Relaxed structures from a DFT study of Zr on Mo's site at the 1/2⟨111⟩ edge dislocation in Mo (Im-3m)

They can include metastable forms and reference structures, such as a clean host or a free molecule. Learned potentials proposed many of the starting structures, and made any amorphous part.

The defect in the dipole's cell (Mo608Zr), relaxed in PBEsol with the first 429 atoms held:
609
Lattice="39.4671 0 0 0.48 30.9928 -2.5555 0 0 7.6665" pbc="T T T"
Mo 0.737 15.525 -1.279
Mo 19.166 15.548 -1.276
Mo 3.352 15.666 -1.283
Mo 16.553 15.688 -1.271
Mo 5.978 15.79 -1.285
Mo 13.926 15.808 -1.269
Mo 8.623 15.868 -1.281
Mo 11.278 15.875 -1.274
Mo 0.596 20.058 -1.292
Mo 3.249 20.169 -1.292
Mo 16.651 20.191 -1.264
Mo 5.921 20.255 -1.288
Mo 8.605 20.305 -1.281
Mo 11.294 20.31 -1.274
Mo 13.979 20.27 -1.267
Mo 39.84 24.508 -1.276
Mo 3.116 24.606 -1.279
Mo 16.776 24.633 -1.279
Mo 5.853 24.684 -1.278
Mo 8.585 24.732 -1.278
Mo 11.314 24.739 -1.277
Mo 14.043 24.704 -1.277
Mo 36.798 28.696 -1.271
Mo 39.632 28.833 -1.274
Mo 19.711 28.874 -1.284
Mo 2.982 28.958 -1.275
Mo 16.897 29.002 -1.282
Mo 5.782 29.067 -1.276
Mo 8.563 29.141 -1.276
Mo 14.105 29.103 -1.283
Mo 11.332 29.156 -1.281
Mo 7.921 9.15 -0.061
Mo 0.536 0.027 -0.001
Mo 17.433 0.123 -0.001
Mo 3.369 0.162 -0.002
Mo 6.193 0.287 -0.003
Mo 14.602 0.259 -0.001
Mo 8.998 0.365 -0.001
Mo 11.792 0.355 -0.001
Mo 26 4.092 0.002
Mo 28.751 4.053 -0.001
Mo 31.499 4.063 -0.003
Mo 34.255 4.121 -0.004
Mo 23.237 4.174 0.003
Mo 37.024 4.211 -0.005
Mo 0.342 4.321 -0.009
Mo 20.457 4.281 0.006
Mo 3.151 4.448 -0.015
Mo 17.654 4.41 0.012
Mo 6.005 4.602 -0.018
Mo 14.806 4.567 0.015
Mo 11.882 4.737 0
Mo 8.942 4.756 -0.001
Mo 26.061 8.509 -0.007
Mo 28.769 8.474 -0.003
Mo 31.477 8.481 0.001
Mo 34.185 8.527 0.005
Mo 23.36 8.578 -0.009
Mo 36.887 8.604 0.007
Mo 20.668 8.673 -0.008
Mo 39.581 8.703 0.005
Mo 2.783 8.817 0
Mo 17.996 8.785 -0.003
Mo 15.368 8.926 0.015
Mo 5.402 8.957 -0.021
Mo 10.372 9.237 0.008
Mo 36.768 13.08 0.011
Mo 20.845 13.179 -0.012
Mo 39.395 13.207 0.009
Mo 2.541 13.349 0.006
Mo 18.233 13.32 -0.008
Mo 5.145 13.5 0.004
Mo 15.631 13.474 -0.004
Mo 7.76 13.626 0.002
Mo 13.021 13.609 -0.001
Mo 10.391 13.67 0
Mo 39.271 17.75 -0.011
Mo 2.426 17.883 -0.013
Mo 5.066 17.995 -0.012
Mo 15.719 17.981 0.014
Mo 7.724 18.072 -0.007
Mo 10.396 18.096 0.002
Mo 13.065 18.064 0.01
Mo 39.064 22.264 -0.007
Mo 2.286 22.367 -0.008
Mo 15.813 22.448 0.007
Mo 4.986 22.452 -0.007
Mo 7.693 22.509 -0.004
Mo 10.401 22.529 0.001
Mo 13.109 22.507 0.004
Mo 38.8 26.642 0.008
Mo 2.124 26.756 0.004
Mo 4.898 26.854 0.002
Mo 7.657 26.924 0.001
Mo 10.407 26.95 0
Mo 13.156 26.926 -0.003
Mo 15.914 26.857 -0.004
Mo 35.763 30.797 -0.001
Mo 21.696 30.924 -0.001
Mo 38.594 30.931 -0.001
Mo 12.836 9.119 0.058
Mo 4.847 6.682 1.25
Mo 7.726 6.818 1.226
Mo 30.587 1.847 1.276
Mo 25.041 1.926 1.281
Mo 27.819 1.855 1.279
Mo 33.362 1.905 1.274
Mo 22.242 2.038 1.281
Mo 36.157 2.006 1.274
Mo 38.969 2.127 1.272
Mo 19.421 2.17 1.283
Mo 2.33 2.26 1.269
Mo 16.58 2.319 1.285
Mo 5.179 2.408 1.269
Mo 8.033 2.543 1.271
Mo 13.721 2.477 1.281
Mo 10.875 2.571 1.279
Mo 25.12 6.316 1.276
Mo 27.85 6.268 1.276
Mo 30.578 6.262 1.276
Mo 33.309 6.298 1.277
Mo 22.385 6.396 1.278
Mo 36.044 6.367 1.277
Mo 19.643 6.496 1.283
Mo 38.785 6.46 1.275
Mo 2.066 6.567 1.267
Mo 16.886 6.612 1.296
Mo 14.068 6.742 1.31
Mo 11.056 6.852 1.3
Mo 27.882 10.699 1.27
Mo 30.571 10.69 1.277
Mo 33.258 10.725 1.284
Mo 22.534 10.842 1.262
Mo 25.2 10.752 1.264
Mo 35.934 10.801 1.29
Mo 38.594 10.906 1.29
Mo 1.764 11.03 1.288
Mo 19.887 10.957 1.265
Mo 17.268 11.093 1.27
Mo 4.369 11.178 1.281
Mo 14.681 11.264 1.281
Mo 6.945 11.353 1.271
Mo 12.107 11.42 1.286
Mo 9.524 11.462 1.274
Mo 38.463 15.43 1.279
Mo 1.608 15.573 1.275
Mo 17.425 15.642 1.284
Mo 4.225 15.71 1.271
Mo 6.857 15.822 1.271
Mo 14.804 15.772 1.287
Mo 9.509 15.879 1.276
Mo 12.163 15.86 1.284
Mo 1.477 20.097 1.264
Mo 4.138 20.201 1.263
Mo 14.872 20.248 1.29
Mo 6.814 20.276 1.27
Mo 9.502 20.311 1.276
Mo 12.19 20.302 1.284
Mo 1.288 24.542 1.279
Mo 4.029 24.635 1.277
Mo 6.765 24.704 1.276
Mo 9.495 24.739 1.278
Mo 12.223 24.732 1.278
Mo 14.953 24.684 1.278
Mo 37.745 28.743 1.284
Mo 1.106 28.876 1.282
Mo 3.917 28.997 1.28
Mo 17.833 28.961 1.272
Mo 6.712 29.097 1.28
Mo 12.255 29.145 1.275
Mo 15.033 29.074 1.272
Mo 9.486 29.154 1.278
Mo 37.95 4.246 2.55
Mo 1.275 4.361 2.545
Mo 4.096 4.495 2.539
Mo 6.971 4.659 2.537
Mo 26.964 8.493 2.55
Mo 21.564 8.639 2.547
Mo 24.26 8.552 2.547
Mo 6.254 9.014 2.521
Mo 8.748 9.203 2.507
Mo 21.718 13.135 2.542
Mo 19.102 13.271 2.546
Mo 0.676 17.796 2.544
Mo 3.303 17.923 2.542
Mo 5.95 18.025 2.544
Mo 0.491 22.3 2.548
Mo 3.185 22.398 2.547
Mo 5.887 22.475 2.549
Mo 1.48 0.072 2.554
Mo 18.378 0.075 2.554
Mo 4.312 0.206 2.554
Mo 15.544 0.216 2.554
Mo 7.13 0.321 2.553
Mo 12.727 0.331 2.556
Mo 9.93 0.373 2.554
Mo 24.16 4.143 2.558
Mo 26.917 4.074 2.557
Mo 29.666 4.051 2.554
Mo 32.417 4.078 2.552
Mo 35.176 4.148 2.552
Mo 21.386 4.243 2.561
Mo 18.592 4.365 2.566
Mo 15.761 4.51 2.57
Mo 12.871 4.684 2.567
Mo 9.923 4.78 2.555
Mo 29.671 8.472 2.554
Mo 32.38 8.492 2.558
Mo 35.087 8.55 2.561
Mo 37.787 8.635 2.562
Mo 1.008 8.739 2.56
Mo 18.882 8.746 2.551
Mo 3.665 8.86 2.552
Mo 16.235 8.876 2.562
Mo 13.665 9.045 2.599
Mo 11.18 9.222 2.593
Mo 35.006 13.008 2.566
Mo 37.646 13.12 2.566
Mo 0.801 13.253 2.564
Mo 3.409 13.399 2.561
Mo 16.498 13.422 2.551
Mo 6.015 13.547 2.559
Mo 13.892 13.569 2.553
Mo 8.635 13.652 2.557
Mo 11.269 13.661 2.556
Mo 16.6 17.945 2.569
Mo 13.952 18.041 2.567
Mo 8.614 18.086 2.55
Mo 11.287 18.092 2.56
Mo 16.712 22.421 2.562
Mo 8.596 22.52 2.553
Mo 11.304 22.526 2.557
Mo 14.012 22.491 2.56
Mo 39.732 26.682 2.562
Mo 3.05 26.791 2.558
Mo 16.837 26.826 2.55
Mo 5.819 26.882 2.557
Mo 8.574 26.938 2.556
Mo 11.323 26.948 2.554
Mo 14.074 26.907 2.552
Mo 36.706 30.841 2.555
Mo 39.539 30.976 2.555
Mo 28.742 1.844 3.833
Mo 25.969 1.896 3.836
Mo 31.511 1.86 3.83
Mo 34.292 1.935 3.829
Mo 23.177 1.997 3.836
Mo 37.092 2.045 3.829
Mo 20.364 2.124 3.837
Mo 0.443 2.17 3.827
Mo 3.277 2.308 3.824
Mo 17.53 2.267 3.84
Mo 14.674 2.425 3.839
Mo 6.132 2.458 3.825
Mo 8.98 2.568 3.826
Mo 11.822 2.555 3.837
Mo 26.031 6.296 3.831
Mo 28.759 6.262 3.831
Mo 31.488 6.269 3.831
Mo 34.22 6.318 3.832
Mo 23.297 6.366 3.832
Mo 36.957 6.397 3.832
Mo 0.233 6.494 3.828
Mo 20.558 6.461 3.835
Mo 2.987 6.605 3.816
Mo 17.809 6.572 3.845
Mo 5.788 6.724 3.801
Mo 8.73 6.847 3.791
Mo 26.093 10.73 3.821
Mo 28.778 10.691 3.827
Mo 31.467 10.697 3.834
Mo 34.152 10.747 3.842
Mo 23.421 10.809 3.817
Mo 36.823 10.834 3.845
Mo 20.767 10.916 3.819
Mo 39.476 10.945 3.845
Mo 18.138 11.045 3.824
Mo 2.636 11.076 3.842
Mo 5.231 11.236 3.833
Mo 15.54 11.203 3.832
Mo 7.805 11.399 3.826
Mo 12.967 11.376 3.841
Mo 10.387 11.468 3.835
Mo 39.334 15.478 3.833
Mo 2.48 15.62 3.828
Mo 18.296 15.595 3.837
Mo 15.679 15.732 3.841
Mo 5.101 15.752 3.825
Mo 7.739 15.848 3.828
Mo 13.045 15.837 3.841
Mo 10.394 15.881 3.835
Mo 39.184 20.016 3.82
Mo 2.362 20.134 3.819
Mo 5.028 20.23 3.821
Mo 15.762 20.221 3.846
Mo 7.709 20.293 3.827
Mo 10.398 20.313 3.834
Mo 13.085 20.288 3.841
Mo 38.925 24.473 3.838
Mo 2.202 24.575 3.833
Mo 4.942 24.661 3.832
Mo 7.675 24.72 3.832
Mo 10.405 24.741 3.833
Mo 13.133 24.72 3.833
Mo 15.864 24.66 3.832
Mo 38.689 28.789 3.839
Mo 2.045 28.918 3.836
Mo 18.771 28.919 3.827
Mo 4.851 29.034 3.835
Mo 15.964 29.04 3.828
Mo 7.638 29.122 3.835
Mo 13.179 29.128 3.829
Mo 10.409 29.159 3.832
Mo 15.018 6.695 3.86
Mo 12.106 6.833 3.881
Mo 19.324 0.027 5.11
Mo 2.425 0.117 5.11
Mo 5.254 0.248 5.109
Mo 16.488 0.17 5.109
Mo 8.065 0.348 5.109
Mo 13.663 0.298 5.111
Mo 10.86 0.369 5.109
Mo 25.081 4.116 5.113
Mo 27.834 4.061 5.111
Mo 30.582 4.054 5.108
Mo 33.335 4.097 5.107
Mo 22.313 4.207 5.115
Mo 36.099 4.179 5.106
Mo 19.526 4.322 5.119
Mo 38.878 4.283 5.103
Mo 2.211 4.403 5.099
Mo 5.047 4.546 5.093
Mo 16.71 4.458 5.126
Mo 13.843 4.626 5.127
Mo 7.948 4.712 5.099
Mo 10.895 4.772 5.108
Mo 25.16 8.528 5.103
Mo 27.866 8.482 5.106
Mo 30.574 8.474 5.11
Mo 33.283 8.508 5.114
Mo 22.462 8.607 5.102
Mo 35.988 8.576 5.117
Mo 19.774 8.708 5.104
Mo 38.685 8.668 5.117
Mo 1.898 8.776 5.114
Mo 17.114 8.829 5.112
Mo 4.54 8.907 5.101
Mo 14.512 8.981 5.139
Mo 7.095 9.082 5.061
Mo 9.574 9.234 5.087
Mo 35.888 13.042 5.121
Mo 19.972 13.224 5.099
Mo 38.521 13.163 5.121
Mo 1.672 13.3 5.119
Mo 4.277 13.45 5.115
Mo 17.365 13.37 5.104
Mo 14.762 13.523 5.107
Mo 6.886 13.59 5.114
Mo 12.146 13.64 5.111
Mo 9.513 13.667 5.112
Mo 38.4 17.703 5.101
Mo 1.55 17.84 5.099
Mo 17.478 17.906 5.124
Mo 4.184 17.96 5.098
Mo 14.837 18.013 5.123
Mo 6.836 18.051 5.101
Mo 9.504 18.094 5.109
Mo 12.177 18.081 5.118
Mo 1.388 22.334 5.103
Mo 4.085 22.426 5.103
Mo 6.79 22.494 5.105
Mo 9.499 22.527 5.11
Mo 12.207 22.519 5.113
Mo 14.913 22.471 5.117
Mo 1.196 26.72 5.116
Mo 3.974 26.824 5.113
Mo 17.761 26.792 5.105
Mo 6.739 26.905 5.112
Mo 9.491 26.947 5.111
Mo 12.239 26.94 5.108
Mo 14.993 26.884 5.107
Mo 34.821 30.755 5.111
Mo 37.65 30.886 5.111
Mo 20.75 30.972 5.11
Mo 12.011 9.179 5.168
Mo 6.746 6.771 6.35
Mo 29.665 1.842 6.388
Mo 26.895 1.872 6.391
Mo 32.435 1.88 6.385
Mo 24.11 1.959 6.391
Mo 35.223 1.969 6.385
Mo 21.304 2.08 6.392
Mo 38.03 2.085 6.383
Mo 1.385 2.214 6.382
Mo 18.477 2.218 6.394
Mo 4.227 2.357 6.38
Mo 15.628 2.372 6.396
Mo 7.084 2.505 6.384
Mo 12.77 2.521 6.391
Mo 9.927 2.575 6.386
Mo 24.209 6.34 6.387
Mo 26.94 6.28 6.386
Mo 29.668 6.26 6.387
Mo 32.398 6.281 6.387
Mo 35.132 6.341 6.387
Mo 21.472 6.427 6.389
Mo 37.871 6.428 6.387
Mo 1.149 6.53 6.381
Mo 18.727 6.533 6.397
Mo 3.913 6.644 6.367
Mo 15.956 6.653 6.412
Mo 13.098 6.794 6.433
Mo 9.837 6.851 6.375
Mo 26.987 10.712 6.378
Mo 29.674 10.688 6.385
Mo 32.363 10.709 6.392
Mo 24.31 10.779 6.374
Mo 35.044 10.772 6.399
Mo 21.649 10.878 6.373
Mo 37.71 10.868 6.401
Mo 0.888 10.987 6.401
Mo 19.011 11 6.377
Mo 3.505 11.125 6.396
Mo 16.403 11.146 6.383
Mo 6.089 11.297 6.385
Mo 13.826 11.325 6.396
Mo 8.665 11.438 6.381
Mo 11.248 11.452 6.396
Mo 37.592 15.383 6.391
Mo 29.706 19.535 -1.283
Mo 27.125 19.626 -1.273
Mo 32.298 19.568 -1.271
Mo 34.866 19.742 -1.28
Mo 24.549 19.809 -1.269
Mo 37.449 19.92 -1.287
Mo 21.943 19.955 -1.267
Mo 19.308 20.081 -1.264
Mo 31.127 24.144 -1.282
Mo 25.026 24.316 -1.3
Mo 27.879 24.283 -1.257
Mo 22.255 24.426 -1.288
Mo 37.08 24.401 -1.262
Mo 19.511 24.535 -1.28
Mo 31.086 28.437 -1.279
Mo 28.237 28.468 -1.283
Mo 33.933 28.531 -1.275
Mo 25.376 28.598 -1.283
Mo 22.529 28.739 -1.285
Mo 34.255 24.263 -1.248
Mo 28.783 12.908 -0.007
Mo 31.457 12.912 0.003
Mo 26.12 12.963 -0.012
Mo 34.122 12.971 0.009
Mo 23.472 13.056 -0.014
Mo 28.814 17.338 0.003
Mo 31.443 17.336 0
Mo 34.068 17.434 -0.004
Mo 26.193 17.451 -0.002
Mo 23.584 17.586 0.004
Mo 36.671 17.593 -0.007
Mo 20.975 17.73 0.009
Mo 18.356 17.863 0.012
Mo 28.952 21.826 -0.028
Mo 31.382 21.766 0.024
Mo 26.442 21.983 -0.014
Mo 33.86 21.958 0.038
Mo 23.845 22.13 0.004
Mo 36.424 22.137 0.005
Mo 21.194 22.251 0.003
Mo 18.507 22.357 0.008
Mo 30.125 26.241 0.002
Mo 33.06 26.312 0.002
Mo 27.155 26.367 -0.013
Mo 24.284 26.507 -0.018
Mo 35.964 26.499 0.012
Mo 21.469 26.636 -0.01
Mo 18.684 26.755 -0.007
Mo 30.145 30.632 -0.002
Mo 27.342 30.682 -0.003
Mo 32.944 30.676 -0.001
Mo 24.518 30.796 -0.002
Mo 28.919 24.19 1.249
Mo 27.909 15.149 1.271
Mo 30.565 15.114 1.277
Mo 25.27 15.232 1.269
Mo 33.216 15.171 1.284
Mo 35.85 15.284 1.284
Mo 22.65 15.362 1.272
Mo 20.038 15.5 1.278
Mo 30.575 19.525 1.269
Mo 27.988 19.594 1.27
Mo 33.155 19.624 1.28
Mo 25.406 19.75 1.284
Mo 35.721 19.807 1.272
Mo 22.815 19.911 1.288
Mo 20.189 20.041 1.29
Mo 38.316 19.97 1.265
Mo 17.54 20.156 1.292
Mo 32.285 24.168 1.306
Mo 25.956 24.288 1.25
Mo 35.211 24.315 1.3
Mo 23.171 24.39 1.263
Mo 38.003 24.438 1.287
Mo 20.423 24.5 1.274
Mo 17.687 24.601 1.276
Mo 29.187 28.443 1.272
Mo 32.033 28.456 1.28
Mo 26.326 28.558 1.277
Mo 34.884 28.58 1.28
Mo 23.473 28.694 1.269
Mo 20.644 28.831 1.271
Mo 27.006 12.937 2.545
Mo 24.353 13.022 2.541
Mo 34.937 17.485 2.549
Mo 37.538 17.646 2.547
Mo 29.773 21.776 2.493
Mo 27.267 21.924 2.476
Mo 24.717 22.085 2.548
Mo 28.136 26.316 2.548
Mo 25.229 26.468 2.534
Mo 22.402 26.595 2.542
Mo 19.61 26.716 2.548
Mo 29.674 12.905 2.552
Mo 32.348 12.925 2.561
Mo 29.684 17.332 2.558
Mo 27.057 17.397 2.553
Mo 32.32 17.36 2.553
Mo 24.453 17.537 2.556
Mo 21.846 17.681 2.563
Mo 19.231 17.82 2.567
Mo 32.208 21.822 2.593
Mo 34.704 22.03 2.579
Mo 22.081 22.213 2.561
Mo 37.302 22.185 2.551
Mo 19.405 22.323 2.562
Mo 31.103 26.239 2.551
Mo 34.041 26.377 2.567
Mo 36.913 26.551 2.566
Mo 31.078 30.637 2.553
Mo 28.28 30.656 2.554
Mo 33.88 30.709 2.555
Mo 25.463 30.751 2.553
Mo 22.633 30.883 2.554
Mo 28.793 15.128 3.829
Mo 31.447 15.128 3.835
Mo 26.148 15.199 3.824
Mo 34.097 15.202 3.84
Mo 23.521 15.315 3.827
Mo 36.723 15.331 3.839
Mo 20.908 15.454 3.831
Mo 28.857 19.542 3.81
Mo 31.437 19.54 3.828
Mo 26.273 19.697 3.832
Mo 34.011 19.678 3.834
Mo 23.68 19.854 3.839
Mo 36.583 19.866 3.823
Mo 21.069 20.001 3.846
Mo 18.424 20.119 3.847
Mo 30.019 24.173 3.791
Mo 26.906 24.275 3.775
Mo 24.092 24.358 3.812
Mo 21.339 24.462 3.829
Mo 18.598 24.569 3.831
Mo 30.138 28.432 3.829
Mo 27.282 28.508 3.829
Mo 32.982 28.486 3.837
Mo 24.42 28.648 3.826
Mo 35.838 28.636 3.838
Mo 21.586 28.785 3.825
Mo 33.287 24.211 3.872
Mo 36.15 24.36 3.851
Zr 28.151 21.94 5.047
Mo 27.894 12.921 5.102
Mo 30.566 12.904 5.11
Mo 33.235 12.947 5.119
Mo 25.235 12.99 5.098
Mo 22.596 13.098 5.097
Mo 30.569 17.323 5.112
Mo 27.934 17.365 5.112
Mo 33.196 17.392 5.108
Mo 25.317 17.483 5.11
Mo 35.804 17.539 5.104
Mo 22.716 17.635 5.117
Mo 20.103 17.775 5.121
Mo 30.655 21.727 5.09
Mo 25.543 22.027 5.089
Mo 35.573 22.086 5.121
Mo 22.97 22.17 5.114
Mo 38.181 22.227 5.105
Mo 20.295 22.287 5.118
Mo 17.612 22.389 5.118
Mo 29.131 26.27 5.104
Mo 32.077 26.263 5.112
Mo 26.18 26.419 5.088
Mo 35.006 26.44 5.124
Mo 23.341 26.553 5.096
Mo 37.857 26.598 5.121
Mo 20.538 26.676 5.102
Mo 29.213 30.638 5.108
Mo 26.403 30.714 5.11
Mo 32.01 30.651 5.109
Mo 23.577 30.837 5.109
Mo 33.052 21.881 5.164
Mo 29.678 15.118 6.386
Mo 32.334 15.143 6.392
Mo 27.028 15.169 6.38
Mo 34.974 15.241 6.396
Mo 24.398 15.278 6.382
Mo 21.778 15.406 6.386
